Relaxed structures from a DFT study of cyclo[CH2CH2CH2CH2CH2] adsorbed on Al/Rh-terminated RhAl(110)

They can include metastable forms and reference structures, such as a clean host or a free molecule. Learned potentials proposed many of the starting structures, and made any amorphous part.

A slab (Al32C5H10Rh32), relaxed in rev-vdW-DF2 with the first 32 atoms held:
79
Lattice="10.3569 0 0 -3.4523 9.7646 0 0 0 25" pbc="T T F"
Rh 0.863 1.221 6
Al 3.452 1.221 6
Rh 6.042 1.221 6
Al 8.631 1.221 6
Al 0 3.662 6
Rh 2.589 3.662 6
Al 5.178 3.662 6
Rh 7.768 3.662 6
Rh -0.863 6.103 6
Al 1.726 6.103 6
Rh 4.315 6.103 6
Al 6.905 6.103 6
Al -1.726 8.544 6
Rh 0.863 8.544 6
Al 3.452 8.544 6
Rh 6.042 8.544 6
Al 0 0 8.114
Rh 2.589 0 8.114
Al 5.178 0 8.114
Rh 7.768 0 8.114
Rh -0.863 2.441 8.114
Al 1.726 2.441 8.114
Rh 4.315 2.441 8.114
Al 6.905 2.441 8.114
Al -1.726 4.882 8.114
Rh 0.863 4.882 8.114
Al 3.452 4.882 8.114
Rh 6.042 4.882 8.114
Rh -2.589 7.324 8.114
Al 0 7.324 8.114
Rh 2.589 7.324 8.114
Al 5.179 7.324 8.114
Rh 0.871 1.212 10.191
Rh 6.034 1.229 10.19
Al 8.631 1.221 10.248
Al -0.001 3.662 10.248
Rh 2.599 3.657 10.191
Rh 7.771 3.661 10.184
Rh -0.861 6.1 10.184
Al 1.726 6.102 10.248
Rh 4.312 6.106 10.185
Al 6.904 6.103 10.246
Rh 0.852 8.548 10.19
Al 3.453 8.543 10.248
Rh 6.037 8.546 10.185
Al 3.452 1.221 10.252
Al 5.183 3.669 10.254
Al -1.732 8.537 10.254
Rh 7.763 0.005 12.256
Rh -0.86 2.438 12.255
Rh 4.317 2.445 12.28
Rh 0.867 4.88 12.255
Rh 6.049 4.894 12.255
Rh 2.583 7.326 12.256
Rh 7.759 7.312 12.255
Rh -0.866 9.761 12.28
Al 1.706 2.455 12.388
Al 6.925 2.457 12.421
Al 3.458 4.906 12.426
Al -0.008 7.299 12.421
Al 1.746 9.751 12.375
Al 6.884 9.752 12.426
Al -1.723 4.88 12.457
Al 5.174 7.327 12.458
H 2.718 0.103 14.419
H 4.251 2.283 14.421
H 5.977 0.901 15.324
H 1.151 8.711 15.321
H 1.979 2.25 15.36
C 2.811 0.206 15.543
C 4.185 2.161 15.545
C 2.771 1.693 15.889
C 5.101 1.007 15.986
H 4.46 3.14 15.963
H -1.47 9.379 15.96
C 0.754 9.498 15.985
H 5.495 1.202 16.995
H 2.589 1.821 16.972
H 0.703 9.059 16.992

A slab (Al32C5H10Rh32), relaxed in rev-vdW-DF2 with the first 32 atoms held:
79
Lattice="10.3569 0 0 -3.4523 9.7646 0 0 0 25" pbc="T T F"
Rh 0.863 1.221 6
Al 3.452 1.221 6
Rh 6.042 1.221 6
Al 8.631 1.221 6
Al 0 3.662 6
Rh 2.589 3.662 6
Al 5.178 3.662 6
Rh 7.768 3.662 6
Rh -0.863 6.103 6
Al 1.726 6.103 6
Rh 4.315 6.103 6
Al 6.905 6.103 6
Al -1.726 8.544 6
Rh 0.863 8.544 6
Al 3.452 8.544 6
Rh 6.042 8.544 6
Al 0 0 8.114
Rh 2.589 0 8.114
Al 5.178 0 8.114
Rh 7.768 0 8.114
Rh -0.863 2.441 8.114
Al 1.726 2.441 8.114
Rh 4.315 2.441 8.114
Al 6.905 2.441 8.114
Al -1.726 4.882 8.114
Rh 0.863 4.882 8.114
Al 3.452 4.882 8.114
Rh 6.042 4.882 8.114
Rh -2.589 7.324 8.114
Al 0 7.324 8.114
Rh 2.589 7.324 8.114
Al 5.179 7.324 8.114
Rh 0.864 1.223 10.184
Al 3.456 1.226 10.248
Rh 6.045 1.218 10.186
Al 8.63 1.22 10.248
Al 0 3.662 10.247
Rh 2.587 3.663 10.185
Al 5.176 3.658 10.248
Rh 7.767 3.66 10.184
Rh -0.874 6.11 10.193
Al 1.727 6.102 10.247
Rh 4.314 6.101 10.185
Rh 0.865 8.546 10.184
Al 3.453 8.544 10.248
Rh 6.052 8.536 10.194
Al 6.901 6.099 10.254
Al -1.724 8.549 10.253
Rh 2.597 0.013 12.253
Rh -0.864 2.442 12.255
Rh 4.316 2.442 12.257
Rh 0.858 4.886 12.251
Rh 6.034 4.871 12.254
Rh -2.586 7.323 12.288
Rh 2.589 7.324 12.255
Rh 4.321 9.76 12.254
Al -0.001 0.022 12.407
Al 5.187 0.008 12.45
Al 1.73 2.452 12.448
Al 3.445 4.876 12.45
Al 8.627 4.862 12.407
Al 0.021 7.332 12.399
Al 5.16 7.315 12.413
Al 6.901 2.431 12.452
H -2.549 7.341 14.37
H -0.698 5.36 15.201
H 0.426 7.388 15.257
H -1.186 9.156 15.253
C -2.634 7.513 15.49
H 6.748 7.996 15.649
H 7.298 5.362 15.726
C -1.432 8.338 15.952
C -0.948 5.91 16.127
C -0.283 7.313 16.102
C 7.892 6.165 16.189
H -1.666 8.803 16.924
H -0.594 5.288 16.961
H 0.307 7.505 17.009
H 7.558 6.26 17.237

A slab (Al32C5H10Rh32), relaxed in rev-vdW-DF2 with the first 32 atoms held:
79
Lattice="10.3569 0 0 -3.4523 9.7646 0 0 0 25" pbc="T T F"
Rh 0.863 1.221 6
Al 3.452 1.221 6
Rh 6.042 1.221 6
Al 8.631 1.221 6
Al 0 3.662 6
Rh 2.589 3.662 6
Al 5.178 3.662 6
Rh 7.768 3.662 6
Rh -0.863 6.103 6
Al 1.726 6.103 6
Rh 4.315 6.103 6
Al 6.905 6.103 6
Al -1.726 8.544 6
Rh 0.863 8.544 6
Al 3.452 8.544 6
Rh 6.042 8.544 6
Al 0 0 8.114
Rh 2.589 0 8.114
Al 5.178 0 8.114
Rh 7.768 0 8.114
Rh -0.863 2.441 8.114
Al 1.726 2.441 8.114
Rh 4.315 2.441 8.114
Al 6.905 2.441 8.114
Al -1.726 4.882 8.114
Rh 0.863 4.882 8.114
Al 3.452 4.882 8.114
Rh 6.042 4.882 8.114
Rh -2.589 7.324 8.114
Al 0 7.324 8.114
Rh 2.589 7.324 8.114
Al 5.179 7.324 8.114
Rh 0.862 1.219 10.185
Rh 6.031 1.228 10.194
Al 8.631 1.22 10.248
Al 0 3.662 10.247
Rh 2.601 3.654 10.194
Rh 7.769 3.663 10.184
Rh -0.861 6.102 10.185
Al 1.726 6.103 10.247
Rh 4.316 6.104 10.185
Al 6.907 6.108 10.248
Al -1.73 8.54 10.248
Rh 0.862 8.542 10.184
Al 3.453 8.544 10.248
Rh 6.038 8.546 10.187
Al 3.45 1.216 10.254
Al 5.182 3.666 10.254
Rh 0.867 4.879 12.25
Rh 7.762 0.004 12.254
Rh -0.862 2.441 12.255
Rh 4.314 2.442 12.288
Rh 6.05 4.893 12.254
Rh -2.589 7.324 12.257
Rh 2.589 7.322 12.255
Rh -0.871 9.754 12.254
Al 1.708 2.433 12.408
Al 6.926 2.449 12.409
Al -1.719 4.89 12.449
Al 3.454 4.902 12.408
Al -0.005 7.314 12.449
Al 1.726 9.742 12.409
Al 5.182 7.333 12.452
Al 6.897 9.758 12.451
H 4.351 2.418 14.368
H 3.037 4.897 15.237
H 1.614 3.076 15.256
H 2.744 0.968 15.517
C 4.492 2.311 15.491
H 5.358 4.339 15.512
H 5.355 1.643 15.627
C 3.184 1.8 16.092
C 2.276 3.047 16.14
C 4.662 3.707 16.088
C 3.228 4.275 16.131
H 1.614 3.038 17.017
H 3.073 4.934 16.997
H 3.381 1.424 17.111
H 5.073 3.613 17.108

A slab (Al32C5H10Rh32), relaxed in rev-vdW-DF2 with the first 32 atoms held:
79
Lattice="10.3569 0 0 -3.4523 9.7646 0 0 0 25" pbc="T T F"
Rh 0.863 1.221 6
Al 3.452 1.221 6
Rh 6.042 1.221 6
Al 8.631 1.221 6
Al 0 3.662 6
Rh 2.589 3.662 6
Al 5.178 3.662 6
Rh 7.768 3.662 6
Rh -0.863 6.103 6
Al 1.726 6.103 6
Rh 4.315 6.103 6
Al 6.905 6.103 6
Al -1.726 8.544 6
Rh 0.863 8.544 6
Al 3.452 8.544 6
Rh 6.042 8.544 6
Al 0 0 8.114
Rh 2.589 0 8.114
Al 5.178 0 8.114
Rh 7.768 0 8.114
Rh -0.863 2.441 8.114
Al 1.726 2.441 8.114
Rh 4.315 2.441 8.114
Al 6.905 2.441 8.114
Al -1.726 4.882 8.114
Rh 0.863 4.882 8.114
Al 3.452 4.882 8.114
Rh 6.042 4.882 8.114
Rh -2.589 7.324 8.114
Al 0 7.324 8.114
Rh 2.589 7.324 8.114
Al 5.179 7.324 8.114
Rh 0.864 1.222 10.185
Al 3.455 1.224 10.248
Rh 6.045 1.218 10.187
Al 8.63 1.22 10.248
Al 0.001 3.661 10.247
Rh 2.587 3.663 10.185
Al 5.175 3.657 10.248
Rh 7.766 3.66 10.184
Rh -0.874 6.111 10.194
Al 1.726 6.103 10.247
Rh 4.314 6.101 10.184
Rh 0.864 8.546 10.184
Al 3.452 8.545 10.248
Rh 6.053 8.536 10.194
Al 6.901 6.099 10.253
Al -1.724 8.548 10.254
Rh 2.597 0.011 12.254
Rh -0.864 2.441 12.255
Rh 4.315 2.441 12.257
Rh 0.859 4.886 12.251
Rh 6.033 4.871 12.253
Rh -2.588 7.321 12.288
Rh 2.588 7.324 12.255
Rh 4.321 9.761 12.254
Al 0.001 0.021 12.412
Al 6.9 2.431 12.45
Al 1.73 2.451 12.45
Al 3.444 4.875 12.448
Al 8.63 4.861 12.402
Al 0.018 7.333 12.409
Al 5.157 7.316 12.407
Al 5.186 0.007 12.452
H 7.748 7.295 14.367
H -1.563 4.586 15.216
H -0.036 6.323 15.246
H 6.542 5.397 15.324
C 7.568 7.341 15.489
H 6.763 8.077 15.637
H -0.936 8.521 15.678
C 7.244 5.933 15.986
C -1.739 5.235 16.093
C -0.677 6.367 16.146
C -1.468 7.69 16.17
H 8.669 4.574 16.971
H 6.766 6.003 16.978
H -0.003 6.272 17.009
H -1.671 8.001 17.209

A slab (Al32C5H10Rh32), relaxed in rev-vdW-DF2 with the first 32 atoms held:
79
Lattice="10.3569 0 0 -3.4523 9.7646 0 0 0 25" pbc="T T F"
Rh 0.863 1.221 6
Al 3.452 1.221 6
Rh 6.042 1.221 6
Al 8.631 1.221 6
Al 0 3.662 6
Rh 2.589 3.662 6
Al 5.178 3.662 6
Rh 7.768 3.662 6
Rh -0.863 6.103 6
Al 1.726 6.103 6
Rh 4.315 6.103 6
Al 6.905 6.103 6
Al -1.726 8.544 6
Rh 0.863 8.544 6
Al 3.452 8.544 6
Rh 6.042 8.544 6
Al 0 0 8.114
Rh 2.589 0 8.114
Al 5.178 0 8.114
Rh 7.768 0 8.114
Rh -0.863 2.441 8.114
Al 1.726 2.441 8.114
Rh 4.315 2.441 8.114
Al 6.905 2.441 8.114
Al -1.726 4.882 8.114
Rh 0.863 4.882 8.114
Al 3.452 4.882 8.114
Rh 6.042 4.882 8.114
Rh -2.589 7.324 8.114
Al 0 7.324 8.114
Rh 2.589 7.324 8.114
Al 5.179 7.324 8.114
Rh 0.866 1.219 10.186
Al 3.452 1.22 10.248
Rh 6.043 1.223 10.184
Al 8.634 1.226 10.248
Al -0.003 3.658 10.248
Rh 2.588 3.66 10.184
Al 5.179 3.662 10.247
Rh 7.765 3.663 10.185
Rh -0.864 6.101 10.185
Rh 4.304 6.11 10.193
Al 6.906 6.102 10.248
Al -1.725 8.544 10.248
Rh 0.874 8.536 10.194
Rh 6.043 8.546 10.184
Al 1.723 6.099 10.255
Al 3.455 8.549 10.253
Rh 7.775 0.013 12.253
Rh -0.863 2.442 12.257
Rh 4.315 2.442 12.255
Rh 0.856 4.872 12.254
Rh 6.036 4.886 12.252
Rh -2.589 7.324 12.256
Rh 2.593 7.323 12.288
Rh -0.858 9.76 12.254
Al 0.009 0.009 12.449
Al 5.177 0.022 12.407
Al 6.909 2.452 12.448
Al 3.448 4.862 12.408
Al -0.018 7.315 12.414
Al 5.2 7.332 12.398
Al 1.722 2.432 12.452
Al 8.623 4.876 12.45
H 2.644 7.345 14.375
H 4.551 5.438 15.2
H 3.969 9.2 15.226
H 5.638 7.49 15.273
C 2.562 7.526 15.494
H 1.575 7.984 15.655
H 2.196 5.366 15.755
C 3.743 8.388 15.94
C 4.295 5.976 16.131
C 4.92 7.396 16.107
C 2.772 6.19 16.205
H 3.499 8.866 16.903
H 4.672 5.36 16.959
H 5.492 7.608 17.023
H 2.445 6.286 17.254
